Relaxed surfaces of In6SnBr8 (R-3)

Miller indices refer to the conventional cell with roughly a = 10.1 Å, c = 19.1 Å. A slab's termination, or an adsorbate's site, needn't be the most stable one. Unless it was free, the lattice is the bulk crystal's, which may come from another functional.

A (0001) slab (16 Br, 12 In and 2 Sn atoms), relaxed in r2SCAN+rVV10:
30
Lattice="9.8539 0 0 -4.927 8.5337 0 0 0 23.8935" pbc="T T F"
Br 2.355 0.042 7.217
Br 8.64 2.019 7.217
Br 3.785 6.473 7.217
In 6.087 0.222 7.493
In 2.075 3.152 7.493
In 6.619 5.161 7.493
Br 4.927 2.845 8.651
Sn 0 0 8.793
Br 0 5.689 9.009
In -1.69 3.387 10.251
In 2.839 5.377 10.251
In -1.149 8.304 10.251
Br 1.312 2.294 10.417
Br -3.597 6.251 10.417
Br 2.285 8.523 10.417
Br -1.312 3.395 13.477
Br 2.642 5.7 13.477
Br -1.33 7.972 13.477
In 7.015 0.312 13.642
In 1.69 2.303 13.642
In 6.076 5.919 13.642
Br 0 0 14.885
Sn 0 5.689 15.1
Br 4.927 2.845 15.243
In 3.235 0.529 16.401
In 7.778 2.538 16.401
In 3.767 5.468 16.401
Br 1.214 3.67 16.676
Br -2.355 5.648 16.676
Br 1.142 7.75 16.676

A (01-12) slab (16 Br, 12 In and 2 Sn atoms), relaxed in r2SCAN+rVV10:
30
Lattice="8.4203 0 0 0 9.8539 0 0 0 27.4199" pbc="T T F"
In 1.942 2.261 7.518
Br 3.138 8.605 8.045
Br 1.328 4.961 8.469
In 0.215 7.792 8.919
Br 4.364 2.398 9.287
In 4.044 5.937 9.626
Br 0.746 1.129 10.123
Sn 3.387 9.849 10.518
Br 6.047 8.416 11.064
Br 1.886 7.365 11.509
In 2.226 3.738 11.746
In 6.6 1.602 12.096
Br 4.881 5.016 12.875
Br 3.436 1.398 13.385
In 7.726 6.906 13.455
Br 0.133 3.529 14.035
In 4.262 7.875 13.964
Br 7.108 9.765 14.545
In 5.389 3.325 15.323
In 1.342 1.189 15.674
Br 1.682 7.416 15.911
Br 5.941 6.365 16.356
Sn 0.181 4.931 16.902
Br 2.822 3.798 17.296
In 7.944 8.843 17.794
Br 7.624 2.528 18.133
In 3.353 6.989 18.501
Br 2.24 9.82 18.951
Br 0.43 6.176 19.375
In 1.626 2.666 19.902

A (01-15) slab (32 Br, 24 In and 4 Sn atoms), relaxed in r2SCAN+rVV10:
60
Lattice="9.8539 0 0 4.927 15.5186 0 0 0 29.8717" pbc="T T F"
In 11.83 9.861 7.413
Br 8.324 8.682 7.645
Br 11.904 6.933 8.326
In 5.819 6.983 8.552
Br 4.672 9.891 8.579
Br 8.468 4.991 9.259
In 7.334 10.862 9.619
Sn 9.648 7.601 9.866
In 1.446 3.941 9.988
Br 10.787 10.334 10.165
In 6.808 1.998 10.698
Br 3.482 0.909 10.912
Br 4.699 5.063 11.224
In 3.515 7.945 11.303
Br 6.907 8.254 11.273
Br 12.039 14.558 11.571
Br 9.644 2.214 11.916
In 5.924 14.889 11.868
Br 10.946 6.02 12.302
In 7.619 5.141 12.413
Br 8.571 12.599 12.521
In 11.633 11.515 13.117
Sn 9.728 15.12 13.123
In 3.097 3.341 13.211
Br 6.071 2.357 13.718
In 7.118 9.742 14.227
Br 3.79 8.691 14.343
Br 2.167 0.149 14.647
Br 4.742 12.608 14.64
In 13.502 15.458 14.557
Br 7.687 6.805 15.225
Br 10.039 9.864 15.232
In 11.133 7.015 15.314
Br 10.991 13.781 15.529
In 7.663 12.73 15.645
Br 3.783 4.597 16.154
In 6.757 3.613 16.661
Sn 5.053 7.352 16.748
In 13.002 10.957 16.755
Br 6.21 9.873 17.35
In 2.235 1.813 17.458
Br 8.762 0.934 17.57
Br 10.064 4.739 17.956
In 8.857 7.583 18.004
Br 2.742 7.915 18.301
Br 5.155 1.891 18.648
Br 7.874 14.218 18.599
In 11.266 14.527 18.568
Br 6.372 6.045 18.959
In 3.046 4.955 19.174
Br 3.994 12.138 19.707
In 8.408 3.013 19.884
Sn 5.133 14.872 20.006
In 7.446 11.611 20.253
Br 1.386 1.963 20.613
Br 10.109 12.581 21.293
In 8.962 15.489 21.32
Br 7.804 0.02 21.545
Br 6.457 13.791 22.227
In 12.805 12.611 22.458

A (11-20) slab (24 Br, 18 In and 3 Sn atoms), relaxed in r2SCAN+rVV10:
45
Lattice="8.4203 0 0 -3.1113 12.5826 0 0 0 29.8755" pbc="T T F"
In 4.206 2.638 7.397
Br 1.637 1.25 7.727
In 0.121 10.983 8.13
Br 5.473 9.873 8.831
Br 5.527 0.38 8.865
In 3.801 7.435 9.351
Sn -0.007 0.043 9.77
Br 1.329 8.832 9.953
Br 4.122 3.77 10.081
Br -0.595 12.077 11.1
In 1.572 5.024 11.187
Br -0.272 2.59 11.343
In 4.999 1.416 11.791
In -1.885 9.265 12.046
Br 4.182 11.389 12.32
Br 3.858 7.439 12.485
In 1.615 9.73 12.805
In 6.04 4.685 13.2
Br 2.75 3.635 13.686
In 0.843 1.055 13.82
Br -0.005 6.7 13.777
Sn 2.655 6.291 14.938
Br -1.485 10.191 14.911
Br 6.794 2.392 14.965
Br 5.314 5.882 16.099
In 4.466 11.527 16.056
Br 2.559 8.948 16.189
In -0.731 7.898 16.676
In 3.694 2.853 17.07
Br 1.451 5.144 17.39
Br 1.127 1.194 17.555
In 7.194 3.317 17.829
In 0.31 11.167 18.085
Br 5.581 9.993 18.532
In 3.737 7.559 18.688
Br 5.904 0.505 18.775
Br 1.187 8.813 19.795
Br 3.98 3.751 19.922
Sn 5.316 12.54 20.105
In 1.508 5.147 20.524
Br -0.164 2.709 21.045
Br -0.218 12.202 21.01
In 5.188 1.599 21.746
Br 3.672 11.333 22.149
In 1.103 9.944 22.478

A (10-14) slab (24 Br, 18 In and 3 Sn atoms), relaxed in r2SCAN+rVV10:
45
Lattice="9.8539 0 0 0 12.9615 0 0 0 27.4949" pbc="T T F"
Br 6.247 2.538 7.317
Br 2.469 0.656 8.287
In 8.606 0.791 8.551
In 2.129 6.283 8.657
Br 0.039 4.304 8.756
Br 6.149 11.956 9.179
In 7.021 4.913 9.285
Sn 4.861 1.523 9.491
In 2.816 11.068 9.91
Br 3.592 4.252 10.269
In 1.119 2.261 10.873
In 8.166 9.263 10.855
Br 9.824 11.771 10.854
Br 7.454 2.343 11.048
Br 1.184 7.79 11.174
Br 3.622 0.212 12.119
Br 7.449 6.026 12.292
Br 4.959 9.591 12.502
In 6.594 12.216 12.462
In 3.896 6.04 12.789
In 2.109 10.382 13.424
Br 1.304 4.253 13.568
Sn 0 6.898 13.747
Br 8.55 9.543 13.927
In 7.745 3.414 14.071
In 5.958 7.756 14.706
In 3.26 1.58 15.033
Br 4.895 4.205 14.993
Br 2.405 7.77 15.203
Br 6.232 0.622 15.376
Br 8.67 6.006 16.32
Br 2.4 11.453 16.447
Br 0.029 2.025 16.641
In 1.688 4.533 16.64
In 8.735 11.535 16.622
Br 6.262 9.544 17.226
In 7.038 2.727 17.585
Sn 4.993 12.273 18.004
In 2.833 8.882 18.21
Br 3.705 1.84 18.316
Br 9.815 9.492 18.739
In 7.725 7.513 18.838
In 1.247 0.043 18.944
Br 7.385 0.178 19.208
Br 3.607 11.258 20.178

A (02-21) slab (24 Br, 18 In and 3 Sn atoms), relaxed in r2SCAN+rVV10 with the first 17 atoms held:
45
Lattice="9.8539 0 0 -4.927 12.737 0 0 0 26.7636" pbc="T T F"
Br 2.423 9.216 11.329
In 5.983 9.446 11.275
Sn 0 10.831 11.772
Br -2.423 12.446 12.214
In 3.87 12.217 12.268
In 2.086 2.814 12.422
In -1.784 5.702 12.905
Br 4.927 3.601 13.034
Br 8.581 2.34 13.547
Br -1.15 8.724 13.478
Br 1.15 5.617 14.225
Br 1.273 12.001 14.156
Br 4.927 10.74 14.669
In 1.784 8.639 14.798
In -2.086 11.527 15.28
In 5.983 2.124 15.435
Br 2.423 1.895 15.488
Br 7.413 3.808 7.447
Sn 5.115 5.278 7.518
In -0.731 6.608 8.056
Br 2.51 7.019 8.159
In 2.217 10.137 8.389
Br 5.032 11.065 8.973
In -2.187 12.575 8.992
Br 3.935 3.463 9.111
Br -1.295 9.679 9.383
Br 6.109 6.597 9.685
Br 6.045 0.147 10.057
Br -0.02 5.272 10.505
In 6.8 3.109 10.582
In 2.909 6.082 10.968
Sn -0.042 3.616 15.938
In 3.945 4.952 16.377
Br 7.424 5.253 16.37
In -2.891 8.497 16.456
Br 0.066 8.766 17.288
In 3.528 11.087 17.302
Br 4.005 7.824 17.623
Br 8.682 1.658 17.906
Br 1.326 4.817 18.216
Br -3.53 11.22 18.204
In 1.979 1.519 18.677
Br 4.865 3.213 18.709
In 7.506 4.149 19.254
In 1.66 7.574 19.392

A (3-1-21) slab (32 Br, 24 In and 4 Sn atoms), relaxed in r2SCAN+rVV10 with the first 36 atoms held:
60
Lattice="8.4203 0 0 0.4568 19.5063 0 0 0 30.8352" pbc="T T F"
Br 4.255 3.693 11.615
Br 2.675 0.138 11.875
In 5.476 17.558 11.986
In 6.512 14.123 12.493
Br 0.436 12.037 12.604
Br 7.276 8.481 12.864
Br 7.235 0.532 13.293
Br 3.272 15.061 13.267
In 1.128 2.757 13.526
In 4.806 6.9 13.544
Sn 3.111 12.175 13.829
In 4.637 2.086 14.131
In 1.416 17.449 14.113
Br 6.951 4.311 14.364
Br 2.951 9.288 14.39
Br 7.366 15.868 14.793
Br 5.786 12.312 15.053
In 8.131 10.226 15.164
In 0.747 6.791 15.671
Br 3.091 4.705 15.782
Br 1.511 1.149 16.042
Br 5.926 7.729 16.445
Br 1.926 12.707 16.471
In 4.24 14.932 16.704
In 7.917 19.075 16.722
Sn 5.766 4.843 17.007
In 4.071 10.117 17.292
In 7.749 14.26 17.309
Br 1.642 16.485 17.542
Br 5.605 1.956 17.569
Br 1.601 8.536 17.971
Br 8.441 4.981 18.231
In 2.365 2.894 18.342
In 3.858 18.966 18.849
Br 6.202 16.88 18.96
Br 4.622 13.324 19.221
In 4.658 17.647 7.43
Br 2.054 18.814 8.204
In 3.251 1.9 9.325
Br 6.111 19.351 9.444
Br 4.618 15.774 9.641
Br 0.147 2.866 10.227
In 2.21 14.284 10.446
Sn 0.489 19.417 10.531
In 7.132 10.394 10.657
In 6.838 5.007 11.24
Br 8.745 16.585 11.254
Br 4.512 11.607 11.35
Br 4.365 5.411 19.485
Br 0.132 0.432 19.581
In 2.039 12.01 19.595
In 1.745 6.624 20.178
Sn 0.424 17.107 20.304
In 6.667 2.733 20.389
Br 8.73 14.152 20.608
Br 4.259 1.243 21.194
Br 3.223 17.173 21.391
In 5.626 15.117 21.51
Br 7.28 17.71 22.631
In 4.676 18.877 23.406

A (12-32) slab (32 Br, 24 In and 4 Sn atoms), relaxed in r2SCAN+rVV10 with the first 29 atoms held:
60
Lattice="12.9615 0 0 -3.4489 13.2141 0 0 0 28.4544" pbc="T T F"
Br 1.072 1.882 11.833
In 8.344 2.285 11.772
In 0.117 12.697 11.788
Br 10.256 4.602 11.979
Br 4.633 7.613 12.141
Br -2.586 10.98 12.116
Br 1.158 9.819 12.494
Br 6.901 13.186 12.469
Br 4.727 2.983 12.63
In 6.638 5.299 12.838
Br 0.949 5.703 12.777
In -1.545 8.102 12.821
In 7.194 9.83 13.266
Sn 0 0 13.829
In 2.319 3.384 14.392
In 11.057 5.112 14.836
In 2.874 7.915 14.819
Br 8.563 7.511 14.881
Br 4.786 10.231 15.027
Br 2.612 0.029 15.189
Br 8.355 3.395 15.163
Br 12.098 2.235 15.542
Br 4.879 5.601 15.516
Br -0.743 8.612 15.678
Br 8.441 11.332 15.824
In 9.396 0.517 15.869
In 1.168 10.929 15.886
In 5.172 2.245 16.313
Sn 7.491 5.629 16.876
In 2.252 11.996 7.531
Br 3.191 9.491 8.828
Br -0.356 11.776 8.933
In -2.453 9.781 9.019
Br 3.035 5.403 9.142
In 5.61 7.022 9.107
Br -0.685 7.532 9.454
In 4.378 2.59 9.699
Br 6.812 4.239 9.658
Br 6.861 10.362 9.691
Br 6.693 0.156 9.894
In 8.528 12.631 9.932
In -0.249 4.284 10.318
Sn 1.963 7.619 10.649
In 4.374 10.931 11.391
In 9.906 8.916 17.471
In 1.043 0.258 17.846
In 5.686 10.651 17.939
Br 2.772 2.762 17.962
Br 10.19 5.571 18.084
Br 2.769 13.103 18.263
Br 2.788 9.248 18.364
Br -0.587 11.217 18.422
In -0.848 3.351 18.522
Br 6.392 7.783 18.486
In 3.958 5.685 18.568
Br 9.996 1.303 18.728
Br 6.297 3.76 18.8
Sn 2.047 11.171 20.065
In 7.731 1.338 20.553
Br 4.618 11.434 21.026

A (10-10) slab (32 Br, 24 In and 4 Sn atoms), relaxed in r2SCAN+rVV10 with the first 18 atoms held:
60
Lattice="9.8539 0 0 0 18.623 0 0 0 25.9642" pbc="T T F"
In 6.711 7.669 11.029
Br 6.077 10.742 11.146
Br 3.654 14.088 11.217
Br 1.273 16.95 12.497
Br 8.704 1.673 12.568
In 8.07 4.746 12.685
In 2.086 7.669 12.859
In 1.057 13.877 13.105
Br 7.35 14.088 13.208
Br 4.927 6.766 13.279
Sn 4.927 12.415 13.279
Br 4.927 18.065 13.279
Br 2.504 10.742 13.35
In 8.797 10.954 13.454
In 7.768 17.161 13.699
In 1.784 1.462 13.874
Br 1.15 4.535 13.99
Br 8.581 7.881 14.061
In 2.29 1.394 7.25
Br 4.684 11.327 7.394
Sn 4.893 6.491 7.465
Br 5.011 0.641 7.66
Br 2.644 4.561 7.736
In 9.204 4.879 7.709
Br 7.249 8.152 7.788
In 7.364 11.06 8.209
Br 1.268 16.919 8.322
In 2.092 14.134 8.453
Br 8.676 1.98 8.569
Br 6.135 4.846 9.19
Br 3.763 7.811 9.544
In 3.166 10.901 9.768
In 6.955 14.121 10.001
In 6.047 1.703 10.098
Br 9.826 13.401 10.331
Sn 9.798 18.604 10.35
Br 2.365 1.622 10.4
Br 0.049 5.726 10.369
Br 7.287 17.009 10.519
In 3.848 17.349 10.53
In 2.847 4.721 10.783
Br 6.176 10.603 15.248
In 7.063 1.455 15.429
Br 3.78 14.038 15.415
In 3.378 17.364 15.659
Br 7.312 4.504 15.882
Br 2.268 7.906 15.927
In 5.894 7.362 16.001
In 3.635 4.771 16.07
Br 9.791 11.771 16.182
Br 0.046 0.979 16.324
Sn 9.729 6.273 16.267
In 2.782 10.866 16.445
In 6.588 14.152 16.483
Br 3.956 1.815 16.574
Br 6.156 16.933 16.749
In 7.622 10.946 17.942
Br 8.547 8.201 18.014
Br 1.499 4.569 18.127
In 1.743 1.655 18.586

A (11-26) slab (32 Br, 24 In and 4 Sn atoms), relaxed in r2SCAN+rVV10 with the first 30 atoms held:
60
Lattice="12.9615 0 0 5.4702 15.3355 0 0 0 26.4062" pbc="T T F"
In 9.215 7.861 11.217
Br 3.179 7.093 11.292
Br 5.114 3.368 11.358
Br 6.807 9.657 11.418
In 7.608 12.553 11.604
Br 1.184 0.657 11.766
In 12.387 3.353 11.765
Sn 17.004 14.638 11.89
In 16.151 10.588 12.015
Br 14.392 13.283 12.014
In 7.968 1.388 12.176
Br 8.769 4.284 12.362
Br 10.462 10.572 12.422
Br 12.397 6.847 12.488
In 6.361 6.079 12.563
In 3.745 2.023 13.843
Br 10.67 1.255 13.918
Br 14.298 3.819 14.044
Br 5.114 12.866 13.984
In 15.1 6.715 14.231
Br 14.146 10.155 14.392
In 12.387 12.85 14.392
Sn 11.534 8.8 14.516
In 10.681 4.75 14.641
Br 8.922 7.445 14.64
In 7.968 10.886 14.802
Br 4.992 4.734 15.048
Br 8.769 13.781 14.988
Br 6.927 1.009 15.114
In 0.891 0.241 15.19
Br 4.941 3.061 7.334
Br 2.833 7.093 7.362
In 14.683 14.031 8.753
In 7.414 3.214 9.081
Sn 3.938 5.185 9.068
In 4.754 8.946 9.149
Br 6.656 0.141 9.182
Br 6.695 6.561 9.219
In 3.668 1.28 9.389
Br 1.487 3.811 9.46
In 13.484 7.068 9.469
Br 10.445 1.079 9.801
Br 14.063 10.102 9.886
Br 4.964 12.667 9.99
In 12.019 12.104 10.23
In 16.519 11.334 16.176
Br 10.613 10.772 16.416
Br 14.475 13.336 16.52
Br 12.623 7.024 16.605
In 9.584 1.035 16.937
Br 8.619 4.291 16.946
In 6.438 6.822 17.018
Br 3.411 1.542 17.188
Br 3.45 7.962 17.225
Sn 6.168 2.918 17.338
In 2.692 4.888 17.325
In 10.823 14.492 17.257
In 13.855 9.407 17.653
Br 7.273 1.009 19.044
Br 5.165 5.042 19.072

A (11-23) slab (24 Br, 18 In and 3 Sn atoms), relaxed in r2SCAN+rVV10 with the first 19 atoms held:
45
Lattice="8.4203 0 0 -2.6545 16.0641 0 0 0 25.9399" pbc="T T F"
Br 1.642 13.691 10.933
Br 0.296 9.716 11.029
Br 1.926 3.162 11.148
Br 3.272 7.137 11.052
Br 6.202 12.81 12.112
In 5.476 9.677 12.244
In -0.503 15.923 12.481
Br -1.054 6.423 12.623
In 7.749 3.449 12.889
Sn 0.457 11.925 12.97
In 4.24 4.338 13.051
Br 4.622 1.363 13.317
In 1.416 7.927 13.459
In 3.858 14.173 13.695
Br 3.132 11.04 13.828
Br 1.642 4.624 14.792
Br 0.296 0.649 14.888
Br 0.617 14.134 14.911
Br -0.729 10.159 15.007
Br 2.741 2.607 7.4
Br 1.618 11.944 7.424
Br 0.291 5.444 8.518
In 2.034 9.117 8.55
In -0.006 2.195 8.601
In 3.77 13.278 8.797
Br -1.226 15.576 9.047
Sn 2.941 4.92 9.109
In -0.885 12.549 9.112
In 4.022 0.872 9.519
Br 4.423 10.511 9.568
In 6.416 6.913 9.889
Br 5.609 3.907 10.193
Br 6.379 3.879 15.747
In 5.572 0.873 16.051
In -0.454 6.914 16.421
Br 4.911 13.339 16.372
Sn 0.627 2.866 16.831
In 1.799 11.302 16.828
Br 2.139 8.274 16.893
In 5.564 10.573 17.143
In 3.574 5.591 17.339
Br 3.277 2.342 17.422
In -1.12 14.733 17.39
Br 0.827 5.179 18.54
Br -0.705 11.906 18.516

A (2-1-13) slab (24 Br, 18 In and 3 Sn atoms), relaxed in r2SCAN+rVV10 with the first 15 atoms held:
45
Lattice="8.4203 0 0 2.6545 16.0641 0 0 0 25.5306" pbc="T T F"
In 4.562 10.89 11.029
In 6.835 15.174 11.212
In 8.923 8.801 11.449
Br 7.803 11.792 11.844
Br 3.708 13.42 12.418
Br 6.778 0.166 12.626
Br 5.289 4.09 12.722
Br 2.218 1.627 12.808
Sn 7.964 2.858 12.765
Br 9.149 5.551 12.905
Br 6.453 8.361 13.112
Br 2.358 9.988 13.687
In 9.658 12.98 14.082
In 3.326 6.607 14.318
In 5.599 10.891 14.501
In 3.683 8.399 7.494
In 6.207 2.46 7.581
In 2.131 4.104 7.716
Br 5.008 5.183 8.037
Br 1.298 6.686 8.557
Br 6.342 9.075 8.976
Sn 7.921 11.875 9.028
Br 5.425 13.112 8.999
Br 2.28 10.496 9.1
Br 9.115 14.377 9.225
Br 4.155 1.52 9.393
Br 8.112 3.019 9.807
In 7.03 6.271 10.163
In 3.282 15.505 10.417
In 2.988 3.885 10.856
In 4.519 1.831 14.675
In 6.879 6.276 15.114
In 3.131 15.51 15.368
Br 7.815 2.697 15.723
Br 3.352 4.196 16.138
Br 9.467 7.404 16.306
Br 7.881 11.285 16.43
Br 4.736 8.669 16.532
Sn 2.24 9.906 16.503
Br 3.819 12.706 16.555
Br 8.863 15.095 16.974
Br 2.498 0.534 17.493
In 5.376 1.613 17.814
In 1.299 3.256 17.949
In 6.478 13.381 18.036
